Relaxed surfaces of Zr4GaC3 (P63/mmc)

Miller indices refer to the conventional cell with roughly a = 3.3 Å, c = 25.0 Å. A slab's termination, or an adsorbate's site, needn't be the most stable one. Unless it was free, the lattice is the bulk crystal's, which may come from another functional.

A (0001) slab with H added as an adsorbate (C18Ga6HZr24), relaxed in RPBE with the first 39 atoms held:
49
Lattice="0 5.8291 0 -5.0481 2.9145 0 0 0 37.795" pbc="T T F"
Ga -1.683 0.972 6.3
Ga -3.365 3.886 6.3
Ga 0 3.886 6.3
Zr 0 0 8.561
Zr -1.683 2.915 8.561
Zr -3.365 5.829 8.561
C -3.365 1.943 9.734
C 0 1.943 9.734
C -1.683 4.858 9.734
Zr -1.683 0.972 11.214
Zr -3.365 3.886 11.214
Zr 0 3.886 11.214
C 0 0 12.529
C -1.683 2.915 12.529
C -3.365 5.829 12.529
Zr -3.365 1.943 13.845
Zr 0 1.943 13.845
Zr -1.683 4.858 13.845
C -1.683 0.972 15.325
C -3.365 3.886 15.325
C 0 3.886 15.325
Zr 0 0 16.487
Zr -1.683 2.915 16.487
Zr -3.365 5.829 16.487
Ga -3.365 1.943 18.808
Ga 0 1.943 18.808
Ga -1.683 4.858 18.808
Zr 0 0 21.13
Zr -1.683 2.915 21.13
Zr -3.365 5.829 21.13
C -1.683 0.972 22.292
C -3.365 3.886 22.292
C 0 3.886 22.292
Zr -3.365 1.943 23.772
Zr 0 1.943 23.772
Zr -1.683 4.858 23.772
C 0 0 25.087
C -1.683 2.915 25.087
C -3.365 5.829 25.087
Zr -1.683 0.971 26.403
Zr -3.366 3.886 26.403
Zr 0 3.886 26.39
C 0 1.958 27.899
C -1.67 4.85 27.899
C -3.378 7.765 27.899
Zr -1.651 2.933 29.021
Zr -3.397 5.847 29.021
Zr 0 5.792 29.021
H 0 3.886 30.084

A (0001) slab with H added as an adsorbate (C18Ga6HZr24), relaxed in RPBE with the first 39 atoms held:
49
Lattice="0 5.8291 0 -5.0481 2.9145 0 0 0 37.795" pbc="T T F"
Ga -1.683 0.972 6.3
Ga -3.365 3.886 6.3
Ga 0 3.886 6.3
Zr 0 0 8.561
Zr -1.683 2.915 8.561
Zr -3.365 5.829 8.561
C -3.365 1.943 9.734
C 0 1.943 9.734
C -1.683 4.858 9.734
Zr -1.683 0.972 11.214
Zr -3.365 3.886 11.214
Zr 0 3.886 11.214
C 0 0 12.529
C -1.683 2.915 12.529
C -3.365 5.829 12.529
Zr -3.365 1.943 13.845
Zr 0 1.943 13.845
Zr -1.683 4.858 13.845
C -1.683 0.972 15.325
C -3.365 3.886 15.325
C 0 3.886 15.325
Zr 0 0 16.487
Zr -1.683 2.915 16.487
Zr -3.365 5.829 16.487
Ga -3.365 1.943 18.808
Ga 0 1.943 18.808
Ga -1.683 4.858 18.808
Zr 0 0 21.13
Zr -1.683 2.915 21.13
Zr -3.365 5.829 21.13
C -1.683 0.972 22.292
C -3.365 3.886 22.292
C 0 3.886 22.292
Zr -3.365 1.943 23.772
Zr 0 1.943 23.772
Zr -1.683 4.858 23.772
C 0 0 25.087
C -1.683 2.915 25.087
C -3.365 5.829 25.087
Zr -1.683 0.972 26.398
Zr -3.366 3.886 26.398
Zr -5.047 6.8 26.398
C -1.682 4.858 27.778
C -3.365 1.944 27.958
C -5.047 4.858 27.958
Zr -1.682 2.993 29.034
Zr -3.297 5.791 29.034
Zr -0.067 5.79 29.034
H -1.682 4.858 30.263

A (0001) slab with OH added as an adsorbate (C18Ga6HOZr24), relaxed in RPBE with the first 39 atoms held:
50
Lattice="0 5.8291 0 -5.0481 2.9145 0 0 0 37.795" pbc="T T F"
Ga -1.683 0.972 6.3
Ga -3.365 3.886 6.3
Ga 0 3.886 6.3
Zr 0 0 8.561
Zr -1.683 2.915 8.561
Zr -3.365 5.829 8.561
C -3.365 1.943 9.734
C 0 1.943 9.734
C -1.683 4.858 9.734
Zr -1.683 0.972 11.214
Zr -3.365 3.886 11.214
Zr 0 3.886 11.214
C 0 0 12.529
C -1.683 2.915 12.529
C -3.365 5.829 12.529
Zr -3.365 1.943 13.845
Zr 0 1.943 13.845
Zr -1.683 4.858 13.845
C -1.683 0.972 15.325
C -3.365 3.886 15.325
C 0 3.886 15.325
Zr 0 0 16.487
Zr -1.683 2.915 16.487
Zr -3.365 5.829 16.487
Ga -3.365 1.943 18.808
Ga 0 1.943 18.808
Ga -1.683 4.858 18.808
Zr 0 0 21.13
Zr -1.683 2.915 21.13
Zr -3.365 5.829 21.13
C -1.683 0.972 22.292
C -3.365 3.886 22.292
C 0 3.886 22.292
Zr -3.365 1.943 23.772
Zr 0 1.943 23.772
Zr -1.683 4.858 23.772
C 0 0 25.087
C -1.683 2.915 25.087
C -3.365 5.829 25.087
Zr -1.683 0.972 26.403
Zr -3.366 3.886 26.39
Zr 0 3.886 26.403
C -3.366 1.966 27.896
C -5.028 4.846 27.896
C -1.703 4.846 27.896
Zr -5.002 2.942 29.033
Zr -1.729 2.941 29.033
Zr -3.365 5.776 29.032
O -3.366 3.886 30.386
H -3.366 3.887 31.354

A (0001) slab with OH added as an adsorbate (C18Ga6HOZr24), relaxed in RPBE with the first 39 atoms held:
50
Lattice="0 5.8291 0 -5.0481 2.9145 0 0 0 37.795" pbc="T T F"
Ga -1.683 0.972 6.3
Ga -3.365 3.886 6.3
Ga 0 3.886 6.3
Zr 0 0 8.561
Zr -1.683 2.915 8.561
Zr -3.365 5.829 8.561
C -3.365 1.943 9.734
C 0 1.943 9.734
C -1.683 4.858 9.734
Zr -1.683 0.972 11.214
Zr -3.365 3.886 11.214
Zr 0 3.886 11.214
C 0 0 12.529
C -1.683 2.915 12.529
C -3.365 5.829 12.529
Zr -3.365 1.943 13.845
Zr 0 1.943 13.845
Zr -1.683 4.858 13.845
C -1.683 0.972 15.325
C -3.365 3.886 15.325
C 0 3.886 15.325
Zr 0 0 16.487
Zr -1.683 2.915 16.487
Zr -3.365 5.829 16.487
Ga -3.365 1.943 18.808
Ga 0 1.943 18.808
Ga -1.683 4.858 18.808
Zr 0 0 21.13
Zr -1.683 2.915 21.13
Zr -3.365 5.829 21.13
C -1.683 0.972 22.292
C -3.365 3.886 22.292
C 0 3.886 22.292
Zr -3.365 1.943 23.772
Zr 0 1.943 23.772
Zr -1.683 4.858 23.772
C 0 0 25.087
C -1.683 2.915 25.087
C -3.365 5.829 25.087
Zr -1.676 0.968 26.402
Zr -3.365 3.894 26.402
Zr -0.007 3.882 26.403
C -3.366 1.943 27.791
C -0.001 1.944 27.951
C -1.682 4.858 27.951
Zr -4.988 2.881 29.03
Zr -1.744 2.88 29.03
Zr -3.365 5.899 29.03
O -3.368 7.77 30.461
H -3.368 7.77 31.43

A (0001) slab with H added as an adsorbate (C18Ga6HZr24), relaxed in r2SCAN with the first 39 atoms held:
49
Lattice="0 5.7986 0 -5.0217 2.8993 0 0 0 37.5741" pbc="T T F"
Ga -1.674 0.966 6.31
Ga -3.348 3.866 6.31
Ga 0 3.866 6.31
Zr 0 0 8.499
Zr -1.674 2.899 8.499
Zr -3.348 5.799 8.499
C -3.348 1.933 9.677
C 0 1.933 9.677
C -1.674 4.832 9.677
Zr -1.674 0.966 11.146
Zr -3.348 3.866 11.146
Zr 0 3.866 11.146
C 0 0 12.459
C -1.674 2.899 12.459
C -3.348 5.799 12.459
Zr -3.348 1.933 13.771
Zr 0 1.933 13.771
Zr -1.674 4.832 13.771
C -1.674 0.966 15.24
C -3.348 3.866 15.24
C 0 3.866 15.24
Zr 0 0 16.407
Zr -1.674 2.899 16.407
Zr -3.348 5.799 16.407
Ga -3.348 1.933 18.667
Ga 0 1.933 18.667
Ga -1.674 4.832 18.667
Zr 0 0 20.927
Zr -1.674 2.899 20.927
Zr -3.348 5.799 20.927
C -1.674 0.966 22.094
C -3.348 3.866 22.094
C 0 3.866 22.094
Zr -3.348 1.933 23.563
Zr 0 1.933 23.563
Zr -1.674 4.832 23.563
C 0 0 24.876
C -1.674 2.899 24.876
C -3.348 5.799 24.876
Zr -1.674 0.967 26.184
Zr -3.348 3.866 26.174
Zr 0 3.866 26.184
C -3.348 1.949 27.675
C -5.008 4.824 27.675
C -1.687 4.824 27.674
Zr -4.994 2.915 28.795
Zr -1.701 2.915 28.795
Zr -3.348 5.767 28.795
H -3.348 3.866 29.835

A (0001) slab with H added as an adsorbate (C18Ga6HZr24), relaxed in r2SCAN with the first 39 atoms held:
49
Lattice="0 5.7986 0 -5.0217 2.8993 0 0 0 37.5741" pbc="T T F"
Ga -1.674 0.966 6.31
Ga -3.348 3.866 6.31
Ga 0 3.866 6.31
Zr 0 0 8.499
Zr -1.674 2.899 8.499
Zr -3.348 5.799 8.499
C -3.348 1.933 9.677
C 0 1.933 9.677
C -1.674 4.832 9.677
Zr -1.674 0.966 11.146
Zr -3.348 3.866 11.146
Zr 0 3.866 11.146
C 0 0 12.459
C -1.674 2.899 12.459
C -3.348 5.799 12.459
Zr -3.348 1.933 13.771
Zr 0 1.933 13.771
Zr -1.674 4.832 13.771
C -1.674 0.966 15.24
C -3.348 3.866 15.24
C 0 3.866 15.24
Zr 0 0 16.407
Zr -1.674 2.899 16.407
Zr -3.348 5.799 16.407
Ga -3.348 1.933 18.667
Ga 0 1.933 18.667
Ga -1.674 4.832 18.667
Zr 0 0 20.927
Zr -1.674 2.899 20.927
Zr -3.348 5.799 20.927
C -1.674 0.966 22.094
C -3.348 3.866 22.094
C 0 3.866 22.094
Zr -3.348 1.933 23.563
Zr 0 1.933 23.563
Zr -1.674 4.832 23.563
C 0 0 24.876
C -1.674 2.899 24.876
C -3.348 5.799 24.876
Zr -3.345 3.864 26.182
Zr 0 3.868 26.182
Zr -1.676 6.764 26.182
C 0 1.933 27.555
C -3.348 1.933 27.729
C -1.674 4.833 27.729
Zr 0 0.077 28.809
Zr -1.607 2.861 28.809
Zr -3.415 5.761 28.809
H 0 1.934 30.019

A (0001) slab with N added as an adsorbate (C18Ga6NZr24), relaxed in r2SCAN with the first 39 atoms held:
49
Lattice="0 5.7986 0 -5.0217 2.8993 0 0 0 37.5741" pbc="T T F"
Ga -1.674 0.966 6.31
Ga -3.348 3.866 6.31
Ga 0 3.866 6.31
Zr 0 0 8.499
Zr -1.674 2.899 8.499
Zr -3.348 5.799 8.499
C -3.348 1.933 9.677
C 0 1.933 9.677
C -1.674 4.832 9.677
Zr -1.674 0.966 11.146
Zr -3.348 3.866 11.146
Zr 0 3.866 11.146
C 0 0 12.459
C -1.674 2.899 12.459
C -3.348 5.799 12.459
Zr -3.348 1.933 13.771
Zr 0 1.933 13.771
Zr -1.674 4.832 13.771
C -1.674 0.966 15.24
C -3.348 3.866 15.24
C 0 3.866 15.24
Zr 0 0 16.407
Zr -1.674 2.899 16.407
Zr -3.348 5.799 16.407
Ga -3.348 1.933 18.667
Ga 0 1.933 18.667
Ga -1.674 4.832 18.667
Zr 0 0 20.927
Zr -1.674 2.899 20.927
Zr -3.348 5.799 20.927
C -1.674 0.966 22.094
C -3.348 3.866 22.094
C 0 3.866 22.094
Zr -3.348 1.933 23.563
Zr 0 1.933 23.563
Zr -1.674 4.832 23.563
C 0 0 24.876
C -1.674 2.899 24.876
C -3.348 5.799 24.876
Zr -3.347 3.866 26.145
Zr -1.673 0.967 26.199
Zr 0 3.866 26.199
C -3.347 1.97 27.653
C -4.989 4.814 27.653
C -1.705 4.814 27.653
Zr -4.898 2.971 28.858
Zr -1.796 2.971 28.858
Zr -3.347 5.657 28.858
N -3.347 3.866 29.923

A (0001) slab with O added as an adsorbate (C18Ga6OZr24), relaxed in r2SCAN with the first 39 atoms held:
49
Lattice="0 5.7986 0 -5.0217 2.8993 0 0 0 37.5741" pbc="T T F"
Ga -1.674 0.966 6.31
Ga -3.348 3.866 6.31
Ga 0 3.866 6.31
Zr 0 0 8.499
Zr -1.674 2.899 8.499
Zr -3.348 5.799 8.499
C -3.348 1.933 9.677
C 0 1.933 9.677
C -1.674 4.832 9.677
Zr -1.674 0.966 11.146
Zr -3.348 3.866 11.146
Zr 0 3.866 11.146
C 0 0 12.459
C -1.674 2.899 12.459
C -3.348 5.799 12.459
Zr -3.348 1.933 13.771
Zr 0 1.933 13.771
Zr -1.674 4.832 13.771
C -1.674 0.966 15.24
C -3.348 3.866 15.24
C 0 3.866 15.24
Zr 0 0 16.407
Zr -1.674 2.899 16.407
Zr -3.348 5.799 16.407
Ga -3.348 1.933 18.667
Ga 0 1.933 18.667
Ga -1.674 4.832 18.667
Zr 0 0 20.927
Zr -1.674 2.899 20.927
Zr -3.348 5.799 20.927
C -1.674 0.966 22.094
C -3.348 3.866 22.094
C 0 3.866 22.094
Zr -3.348 1.933 23.563
Zr 0 1.933 23.563
Zr -1.674 4.832 23.563
C 0 0 24.876
C -1.674 2.899 24.876
C -3.348 5.799 24.876
Zr -1.674 0.966 26.196
Zr -3.348 3.866 26.196
Zr 0 3.866 26.15
C 0 1.959 27.66
C -1.651 4.819 27.661
C -3.371 7.718 27.66
Zr -1.568 2.961 28.842
Zr -0.001 5.676 28.842
Zr -3.455 5.86 28.842
O 0 3.866 29.929

A (0001) slab with H added as an adsorbate (C24Ga8HZr32), relaxed in r2SCAN with the first 32 atoms held:
65
Lattice="6.6956 0 0 -3.3478 5.7986 0 0 0 37.5741" pbc="T T F"
Ga 1.674 0.966 6.32
Ga 5.022 0.966 6.32
Ga 0 3.866 6.32
Ga 3.348 3.866 6.32
Zr 0 0 8.507
Zr 3.348 0 8.507
Zr -1.674 2.899 8.507
Zr 1.674 2.899 8.507
C 0 1.933 9.692
C 3.348 1.933 9.692
C -1.674 4.832 9.692
C 1.674 4.832 9.692
Zr 1.674 0.966 11.146
Zr 5.022 0.966 11.146
Zr 0 3.866 11.146
Zr 3.348 3.866 11.146
C 0 0 12.459
C 3.348 0 12.459
C -1.674 2.899 12.459
C 1.674 2.899 12.459
Zr 0 1.933 13.771
Zr 3.348 1.933 13.771
Zr -1.674 4.832 13.771
Zr 1.674 4.832 13.771
C 1.674 0.966 15.24
C 5.022 0.966 15.24
C 0 3.866 15.24
C 3.348 3.866 15.24
Zr 0 0 16.407
Zr 3.348 0 16.407
Zr -1.674 2.899 16.407
Zr 1.674 2.899 16.407
Ga 0.104 1.873 18.67
Ga 3.241 1.875 18.67
Ga 1.674 4.832 18.675
Ga -1.677 4.954 18.67
Zr -0.001 0.003 20.943
Zr 3.343 0.003 20.942
Zr 1.671 2.899 20.943
Zr 5.019 2.901 20.914
C 1.671 0.968 22.108
C 5.019 0.974 22.093
C -0.008 3.864 22.093
C 3.35 3.864 22.093
Zr -0.005 1.936 23.572
Zr 3.346 1.936 23.572
Zr -1.677 4.832 23.572
Zr 1.671 4.834 23.572
C 3.344 0.002 24.876
C 6.693 0.002 24.876
C 1.671 2.901 24.876
C 5.019 2.901 24.887
Zr 1.671 0.968 26.186
Zr 5.018 0.957 26.189
Zr 0.007 3.873 26.189
Zr 3.335 3.873 26.189
C -0.007 1.937 27.683
C 3.349 1.937 27.683
C -1.677 4.829 27.683
C 1.671 4.834 27.671
Zr 0.006 0.007 28.804
Zr 3.337 0.006 28.804
Zr 1.671 2.891 28.804
Zr 5.019 2.901 28.791
H 1.672 0.968 29.812

A (0001) slab with H added as an adsorbate (C24Ga8HZr32), relaxed in r2SCAN with the first 32 atoms held:
65
Lattice="6.6956 0 0 -3.3478 5.7986 0 0 0 37.5741" pbc="T T F"
Ga 1.674 0.966 6.32
Ga 5.022 0.966 6.32
Ga 0 3.866 6.32
Ga 3.348 3.866 6.32
Zr 0 0 8.507
Zr 3.348 0 8.507
Zr -1.674 2.899 8.507
Zr 1.674 2.899 8.507
C 0 1.933 9.692
C 3.348 1.933 9.692
C -1.674 4.832 9.692
C 1.674 4.832 9.692
Zr 1.674 0.966 11.146
Zr 5.022 0.966 11.146
Zr 0 3.866 11.146
Zr 3.348 3.866 11.146
C 0 0 12.459
C 3.348 0 12.459
C -1.674 2.899 12.459
C 1.674 2.899 12.459
Zr 0 1.933 13.771
Zr 3.348 1.933 13.771
Zr -1.674 4.832 13.771
Zr 1.674 4.832 13.771
C 1.674 0.966 15.24
C 5.022 0.966 15.24
C 0 3.866 15.24
C 3.348 3.866 15.24
Zr 0 0 16.407
Zr 3.348 0 16.407
Zr -1.674 2.899 16.407
Zr 1.674 2.899 16.407
Ga 3.348 1.941 18.676
Ga 0 2.058 18.671
Ga -1.568 4.763 18.671
Ga 1.568 4.763 18.671
Zr -1.672 2.898 20.944
Zr 1.672 2.898 20.944
Zr 0 5.795 20.944
Zr 3.348 5.795 20.912
C 1.668 0.961 22.095
C 5.028 0.961 22.095
C 0 3.863 22.111
C 3.348 3.87 22.095
Zr 0 1.928 23.566
Zr 3.348 1.932 23.576
Zr -1.678 4.829 23.572
Zr 1.678 4.829 23.572
C 1.678 2.898 24.883
C 5.018 2.898 24.883
C 0 5.797 24.868
C 3.348 5.792 24.886
Zr 1.67 0.965 26.183
Zr 5.025 0.965 26.183
Zr 0 3.859 26.182
Zr 3.348 3.864 26.206
C 0 1.93 27.56
C 3.348 1.938 27.723
C -1.681 4.826 27.72
C 1.681 4.826 27.72
Zr 0 0.073 28.814
Zr -1.608 2.86 28.813
Zr 1.608 2.86 28.813
Zr 0 5.795 28.794
H 0 1.93 30.029

A (0001) slab with N added as an adsorbate (C24Ga8NZr32), relaxed in r2SCAN with the first 32 atoms held:
65
Lattice="6.6956 0 0 -3.3478 5.7986 0 0 0 37.5741" pbc="T T F"
Ga 1.674 0.966 6.32
Ga 5.022 0.966 6.32
Ga 0 3.866 6.32
Ga 3.348 3.866 6.32
Zr 0 0 8.507
Zr 3.348 0 8.507
Zr -1.674 2.899 8.507
Zr 1.674 2.899 8.507
C 0 1.933 9.692
C 3.348 1.933 9.692
C -1.674 4.832 9.692
C 1.674 4.832 9.692
Zr 1.674 0.966 11.146
Zr 5.022 0.966 11.146
Zr 0 3.866 11.146
Zr 3.348 3.866 11.146
C 0 0 12.459
C 3.348 0 12.459
C -1.674 2.899 12.459
C 1.674 2.899 12.459
Zr 0 1.933 13.771
Zr 3.348 1.933 13.771
Zr -1.674 4.832 13.771
Zr 1.674 4.832 13.771
C 1.674 0.966 15.24
C 5.022 0.966 15.24
C 0 3.866 15.24
C 3.348 3.866 15.24
Zr 0 0 16.407
Zr 3.348 0 16.407
Zr -1.674 2.899 16.407
Zr 1.674 2.899 16.407
Ga 0.092 1.88 18.669
Ga 3.271 1.86 18.67
Ga 1.66 4.84 18.675
Ga -1.65 4.935 18.67
Zr -1.659 2.891 20.914
Zr 1.688 2.89 20.941
Zr -3.333 5.791 20.941
Zr 0.014 5.791 20.947
C 1.688 0.958 22.11
C 5.038 0.963 22.1
C 0.011 3.853 22.1
C 3.367 3.855 22.097
Zr 0.011 1.927 23.569
Zr 3.369 1.927 23.57
Zr -1.658 4.816 23.57
Zr 1.691 4.823 23.569
C -1.658 2.89 24.88
C 1.691 2.891 24.886
C -3.332 5.788 24.886
C 0.017 5.788 24.885
Zr 1.691 0.957 26.148
Zr 5.039 0.936 26.206
Zr 0.035 3.866 26.206
Zr 3.347 3.866 26.206
C 0 1.933 27.654
C 3.382 1.933 27.655
C -1.657 4.803 27.655
C 1.69 4.823 27.694
Zr -1.657 2.889 28.768
Zr 0.11 0.044 28.885
Zr 3.272 0.044 28.886
Zr 1.691 2.782 28.885
N 1.691 0.957 29.896

A (0001) slab with O added as an adsorbate (C24Ga8OZr32), relaxed in r2SCAN with the first 32 atoms held:
65
Lattice="6.6956 0 0 -3.3478 5.7986 0 0 0 37.5741" pbc="T T F"
Ga 1.674 0.966 6.32
Ga 5.022 0.966 6.32
Ga 0 3.866 6.32
Ga 3.348 3.866 6.32
Zr 0 0 8.507
Zr 3.348 0 8.507
Zr -1.674 2.899 8.507
Zr 1.674 2.899 8.507
C 0 1.933 9.692
C 3.348 1.933 9.692
C -1.674 4.832 9.692
C 1.674 4.832 9.692
Zr 1.674 0.966 11.146
Zr 5.022 0.966 11.146
Zr 0 3.866 11.146
Zr 3.348 3.866 11.146
C 0 0 12.459
C 3.348 0 12.459
C -1.674 2.899 12.459
C 1.674 2.899 12.459
Zr 0 1.933 13.771
Zr 3.348 1.933 13.771
Zr -1.674 4.832 13.771
Zr 1.674 4.832 13.771
C 1.674 0.966 15.24
C 5.022 0.966 15.24
C 0 3.866 15.24
C 3.348 3.866 15.24
Zr 0 0 16.407
Zr 3.348 0 16.407
Zr -1.674 2.899 16.407
Zr 1.674 2.899 16.407
Ga 0.103 1.873 18.671
Ga 3.245 1.873 18.671
Ga 1.674 4.832 18.676
Ga -1.674 4.951 18.671
Zr 0.001 0 20.946
Zr 3.347 0 20.946
Zr -1.674 2.899 20.914
Zr 1.674 2.899 20.946
C 1.674 0.966 22.113
C 5.022 0.974 22.097
C -0.007 3.862 22.097
C 3.354 3.862 22.097
Zr -0.004 1.935 23.573
Zr 3.352 1.935 23.573
Zr -1.674 4.828 23.573
Zr 1.674 4.832 23.573
C -1.674 2.899 24.883
C 1.674 2.903 24.883
C 0.003 5.797 24.883
C 3.344 5.797 24.883
Zr 5.022 0.946 26.204
Zr 1.674 0.966 26.167
Zr 0.018 3.876 26.204
Zr 3.33 3.876 26.204
C -0.004 1.935 27.663
C 3.352 1.935 27.663
C -1.674 4.827 27.663
C 1.674 4.832 27.698
Zr -1.674 2.899 28.769
Zr 0.068 0.039 28.874
Zr 3.28 0.039 28.874
Zr 1.674 2.821 28.874
O 1.674 0.966 29.909

A (0001) slab with CO added as an adsorbate (C19Ga6OZr24), relaxed in RPBE with the first 39 atoms held:
50
Lattice="0 5.8291 0 -5.0481 2.9145 0 0 0 37.795" pbc="T T F"
Ga -1.683 0.972 6.3
Ga -3.365 3.886 6.3
Ga 0 3.886 6.3
Zr 0 0 8.561
Zr -1.683 2.915 8.561
Zr -3.365 5.829 8.561
C -3.365 1.943 9.734
C 0 1.943 9.734
C -1.683 4.858 9.734
Zr -1.683 0.972 11.214
Zr -3.365 3.886 11.214
Zr 0 3.886 11.214
C 0 0 12.529
C -1.683 2.915 12.529
C -3.365 5.829 12.529
Zr -3.365 1.943 13.845
Zr 0 1.943 13.845
Zr -1.683 4.858 13.845
C -1.683 0.972 15.325
C -3.365 3.886 15.325
C 0 3.886 15.325
Zr 0 0 16.487
Zr -1.683 2.915 16.487
Zr -3.365 5.829 16.487
Ga -3.365 1.943 18.808
Ga 0 1.943 18.808
Ga -1.683 4.858 18.808
Zr 0 0 21.13
Zr -1.683 2.915 21.13
Zr -3.365 5.829 21.13
C -1.683 0.972 22.292
C -3.365 3.886 22.292
C 0 3.886 22.292
Zr -3.365 1.943 23.772
Zr 0 1.943 23.772
Zr -1.683 4.858 23.772
C 0 0 25.087
C -1.683 2.915 25.087
C -3.365 5.829 25.087
Zr -3.367 3.882 26.428
Zr 0 3.882 26.369
Zr -1.681 6.797 26.428
C 0 1.984 27.856
C -1.679 4.84 27.879
C -3.369 7.755 27.879
Zr -1.594 2.95 29.062
Zr 0 5.686 29.095
Zr -3.454 5.864 29.062
C 0 3.971 30.381
O 0 2.693 30.783

A (0001) slab with CO added as an adsorbate (C19Ga6OZr24), relaxed in RPBE with the first 39 atoms held:
50
Lattice="0 5.8291 0 -5.0481 2.9145 0 0 0 37.795" pbc="T T F"
Ga -1.683 0.972 6.3
Ga -3.365 3.886 6.3
Ga 0 3.886 6.3
Zr 0 0 8.561
Zr -1.683 2.915 8.561
Zr -3.365 5.829 8.561
C -3.365 1.943 9.734
C 0 1.943 9.734
C -1.683 4.858 9.734
Zr -1.683 0.972 11.214
Zr -3.365 3.886 11.214
Zr 0 3.886 11.214
C 0 0 12.529
C -1.683 2.915 12.529
C -3.365 5.829 12.529
Zr -3.365 1.943 13.845
Zr 0 1.943 13.845
Zr -1.683 4.858 13.845
C -1.683 0.972 15.325
C -3.365 3.886 15.325
C 0 3.886 15.325
Zr 0 0 16.487
Zr -1.683 2.915 16.487
Zr -3.365 5.829 16.487
Ga -3.365 1.943 18.808
Ga 0 1.943 18.808
Ga -1.683 4.858 18.808
Zr 0 0 21.13
Zr -1.683 2.915 21.13
Zr -3.365 5.829 21.13
C -1.683 0.972 22.292
C -3.365 3.886 22.292
C 0 3.886 22.292
Zr -3.365 1.943 23.772
Zr 0 1.943 23.772
Zr -1.683 4.858 23.772
C 0 0 25.087
C -1.683 2.915 25.087
C -3.365 5.829 25.087
Zr -3.357 3.891 26.401
Zr -0.002 3.887 26.399
Zr -1.683 6.798 26.399
C -1.707 4.843 27.76
C -3.334 1.932 27.952
C -5.042 4.89 27.952
Zr -1.696 2.99 29.044
Zr -3.307 5.779 29.044
Zr -0.057 5.796 29.032
C -1.443 4.996 30.466
O -2.571 4.345 30.721
